Relaxed surfaces of RaSe2Pb2Te (P-3m1)

Miller indices refer to the conventional cell with roughly a = 4.6 Å, c = 11.3 Å. A slab's termination, or an adsorbate's site, needn't be the most stable one. Unless it was free, the lattice is the bulk crystal's, which may come from another functional.

A (01-12) slab (10 Pb, 5 Ra, 10 Se and 5 Te atoms), relaxed in r2SCAN:
30
Lattice="4.6172 0 0 0 13.8243 0 0 0 29.1417" pbc="T T F"
Ra 0 13.803 7.946
Se 2.309 2.433 8.011
Te 2.309 6.963 8.078
Se 2.309 11.443 8.217
Pb 0 4.541 8.278
Pb 0 9.257 8.284
Se 0 4.683 11.163
Pb 2.309 6.909 11.189
Pb 2.309 11.585 11.196
Ra 2.309 2.248 11.291
Te 0 9.194 11.341
Se 0 13.662 11.288
Pb 0 0.026 14.473
Se 2.309 7.063 14.526
Se 2.309 2.19 14.616
Ra 0 4.626 14.571
Te 2.309 11.539 14.571
Pb 0 9.226 14.669
Te 0 0.058 17.801
Ra 2.309 7.005 17.851
Se 0 9.415 17.854
Pb 2.309 11.492 17.946
Pb 2.309 2.344 17.953
Se 0 4.57 17.979
Pb 0 4.712 20.864
Se 2.309 11.634 20.925
Pb 0 13.82 20.858
Te 2.309 2.29 21.064
Se 2.309 6.819 21.13
Ra 0 9.274 21.195

A (01-13) slab (20 Pb, 10 Ra, 20 Se and 10 Te atoms), relaxed in r2SCAN with the first 24 atoms held:
60
Lattice="9.2345 0 0 -2.3086 16.4638 0 0 0 29.6136" pbc="T T F"
Ra 0 0 12.545
Ra 4.617 0 12.545
Se 0 14.102 13.112
Se 4.617 14.102 13.112
Pb 2.309 11.967 13.437
Pb 6.926 11.967 13.437
Te 0 9.689 13.915
Te 4.617 9.689 13.915
Pb 2.309 7.411 14.392
Pb 6.926 7.411 14.392
Se 0 5.276 14.717
Se 4.617 5.276 14.717
Ra 2.309 2.913 15.284
Ra 6.926 2.913 15.284
Se 0 0.551 15.851
Se 4.617 0.551 15.851
Pb 0 14.88 16.176
Pb 4.617 14.88 16.176
Te 2.309 12.602 16.653
Te 6.926 12.602 16.653
Pb 0 10.324 17.131
Pb 4.617 10.324 17.131
Se 2.309 8.189 17.456
Se 6.926 8.189 17.456
Pb 2.319 5.803 8.228
Te 0.053 3.904 8.465
Te 4.573 3.898 8.468
Pb 2.313 1.822 9.108
Pb 6.93 1.378 9.162
Se 2.423 15.879 9.348
Se 6.799 15.87 9.348
Ra 4.605 13.458 9.816
Ra 0.002 13.612 9.796
Se 2.24 11.264 10.516
Se 6.987 11.25 10.512
Pb 4.753 9.144 10.923
Pb 0.012 9.268 10.898
Te 2.331 6.828 11.161
Te 6.921 6.869 11.207
Pb -0.019 4.573 11.53
Pb 4.702 4.627 11.53
Se 6.935 2.33 11.93
Se 2.287 2.365 11.953
Ra 0.038 5.778 18.054
Ra 4.598 5.8 18.052
Se 2.35 3.299 18.473
Pb 0.058 1.139 18.708
Pb 4.423 1.248 18.691
Se 6.916 3.513 18.668
Te -0.037 15.449 19.327
Te 4.658 15.45 19.31
Pb 6.788 13.255 19.623
Pb 2.294 13.049 19.664
Se 0.15 11.036 20.011
Se 4.508 11.067 20.02
Ra 6.948 8.958 20.711
Ra 2.321 8.656 20.778
Se -0.188 6.523 21.236
Se 4.838 6.536 21.242
Pb 6.932 4.724 21.422

A (01-11) slab (16 Pb, 8 Ra, 16 Se and 8 Te atoms), relaxed in r2SCAN with the first 22 atoms held:
48
Lattice="9.2345 0 0 -2.3086 11.9643 0 0 0 30.9948" pbc="T T F"
Te 0 7.987 12.347
Te 4.617 7.987 12.347
Pb 2.309 10.231 12.966
Pb 6.926 10.231 12.966
Se 2.309 0.313 13.654
Se 6.926 0.313 13.654
Ra 0 2.673 14.232
Ra 4.617 2.673 14.232
Se 2.309 5.032 14.809
Se 6.926 5.032 14.809
Pb 0 7.079 15.497
Pb 4.617 7.079 15.497
Te 2.309 9.323 16.116
Te 6.926 9.323 16.116
Pb 0 11.567 16.734
Pb 4.617 11.567 16.734
Se 0 1.65 17.423
Se 4.617 1.65 17.423
Ra 2.309 4.009 18
Ra 6.926 4.009 18
Se 0 6.369 18.578
Se 4.617 6.369 18.578
Pb 0.019 4.772 8.327
Te 6.975 6.641 8.636
Te 2.271 6.66 8.629
Pb 0.01 8.704 9.379
Pb 4.644 9.066 9.484
Se 2.406 10.911 9.969
Se 6.835 10.95 9.977
Ra 2.342 1.169 10.419
Ra 6.897 1.316 10.425
Se 0.051 3.628 11.001
Se 4.579 3.608 11.082
Pb 2.421 5.665 11.623
Pb 6.813 5.706 11.636
Pb 2.254 8.447 19.306
Pb 6.894 8.35 19.271
Te 0.021 10.676 19.798
Te 4.595 10.657 19.867
Pb 4.454 0.917 20.239
Pb -0.004 1.149 20.337
Se 2.224 2.983 21.103
Se 7.104 3.037 21.123
Ra 4.651 5.183 21.748
Ra 0.024 5.498 21.798
Se 2.514 7.596 22.23
Se 6.768 7.608 22.201
Pb 4.631 9.321 22.654

A (12-32) slab (16 Pb, 8 Ra, 16 Se and 8 Te atoms), relaxed in r2SCAN with the first 24 atoms held:
48
Lattice="12.216 0 0 3.4903 11.6744 0 0 0 26.217" pbc="T T F"
Ra 3.49 0.783 10.919
Se 6.108 2.875 10.88
Pb 8.726 4.646 10.926
Te 11.343 6.62 10.919
Pb 13.961 8.593 10.911
Se 4.363 10.365 10.958
Se 1.745 3.266 12.339
Ra 11.343 1.174 12.379
Pb 4.363 5.038 12.386
Te 6.981 7.011 12.379
Pb 9.598 8.985 12.371
Se 12.216 10.756 12.418
Ra 6.981 1.565 13.838
Se 9.598 3.657 13.799
Pb 12.216 5.429 13.846
Te 2.618 7.402 13.838
Pb 5.235 9.376 13.831
Se 7.853 11.148 13.878
Ra 2.618 1.957 15.298
Se 5.235 4.048 15.259
Pb 7.853 5.82 15.306
Te 10.471 7.794 15.298
Pb 13.089 9.767 15.291
Se 3.49 11.539 15.337
Ra 3.539 11.556 8.037
Se 2.508 2.059 8.128
Te 7.855 5.749 8.111
Se 13.083 9.575 8.263
Pb 5.222 4.018 8.367
Pb 10.553 8.027 8.366
Ra 7.915 0.392 9.415
Se 10.612 2.332 9.42
Pb 13.159 3.917 9.53
Te 3.573 6.227 9.496
Pb 6.291 7.934 9.554
Se 8.876 9.958 9.608
Se 12.938 4.456 16.609
Pb 3.307 6.48 16.663
Te 6.025 8.186 16.721
Pb 8.656 10.497 16.687
Se 7.712 0.408 16.797
Ra 10.409 2.347 16.802
Pb 11.261 6.386 17.851
Pb 4.376 10.395 17.85
Se 8.731 4.839 17.954
Se 3.6 0.68 18.089
Te 13.959 8.665 18.106
Ra 6.059 2.857 18.18
